Relaxed surfaces of Ta2Co3Si (P63/mmc)

Miller indices refer to the conventional cell with roughly a = 4.8 Å, c = 7.5 Å. A slab's termination, or an adsorbate's site, needn't be the most stable one. Unless it was free, the lattice is the bulk crystal's, which may come from another functional.

A (10-10) slab with O added as an adsorbate (Co36OSi12Ta24, net moment 8.4 μB), relaxed in r2SCAN with the first 36 atoms held:
73
Lattice="4.8063 7.4943 0 -4.8063 7.4943 0 0 0 27.3872" pbc="T T F"
Si 0 3.791 6.377
Si 0 11.285 6.377
Co -3.616 5.788 6.897
Co -1.19 5.788 6.897
Co 1.19 5.788 6.897
Co 3.616 5.788 6.897
Co 0 1.746 7.419
Co 0 9.241 7.419
Ta -2.403 10.974 7.534
Ta 2.403 10.974 7.534
Ta -2.403 7.997 7.732
Ta 2.403 7.997 7.732
Co -2.403 5.584 8.952
Co 2.403 5.584 8.952
Ta 0 6.987 8.996
Ta 0 14.481 8.996
Ta 0 4.098 9.058
Ta 0 11.592 9.058
Co -3.622 9.333 9.58
Co -1.184 9.333 9.58
Co 1.184 9.333 9.58
Co 3.622 9.333 9.58
Si -2.403 7.464 10.403
Si 2.403 7.464 10.403
Si -2.403 11.202 10.369
Si 2.403 11.202 10.369
Co -1.185 5.586 11.068
Co 1.185 5.586 11.068
Co -1.185 13.08 11.068
Co 1.185 13.08 11.068
Ta 0 0.419 11.738
Ta 0 7.913 11.738
Co -2.403 9.35 11.745
Co 2.403 9.35 11.745
Ta 0 3.261 11.771
Ta 0 10.756 11.771
Ta -2.406 4.166 13.14
Ta 2.406 4.165 13.14
Co 0 5.611 13.148
Ta -2.393 7.015 13.126
Ta 2.393 7.016 13.126
Co 0 13.095 13.13
Co -3.587 9.333 13.802
Co -1.217 9.327 13.818
Co 1.217 9.328 13.818
Co 3.587 9.334 13.802
Si 0 3.724 14.494
Si 0 11.207 14.481
Si -0.001 14.944 14.502
Si 0 7.457 14.558
Co -3.584 5.592 15.27
Co -1.22 5.576 15.35
Co 1.221 5.577 15.347
Co 3.584 5.594 15.272
Ta -2.401 7.84 15.847
Ta 2.402 7.843 15.848
Co 0 1.811 15.875
Ta -2.396 10.739 15.898
Ta 2.397 10.742 15.899
Co 0.001 9.373 15.964
Ta 0.005 4.187 17.25
Ta -0.002 11.821 17.152
Ta 0.001 14.774 17.393
Co -2.589 5.578 17.486
Co 2.579 5.582 17.488
Ta 0.004 7.201 17.496
Co -1.276 2.058 17.863
Co 1.276 2.051 17.862
Co -1.221 9.559 17.998
Co 1.219 9.559 17.999
O 0.026 5.558 18.568
Si -2.469 7.627 18.565
Si 2.477 7.635 18.566
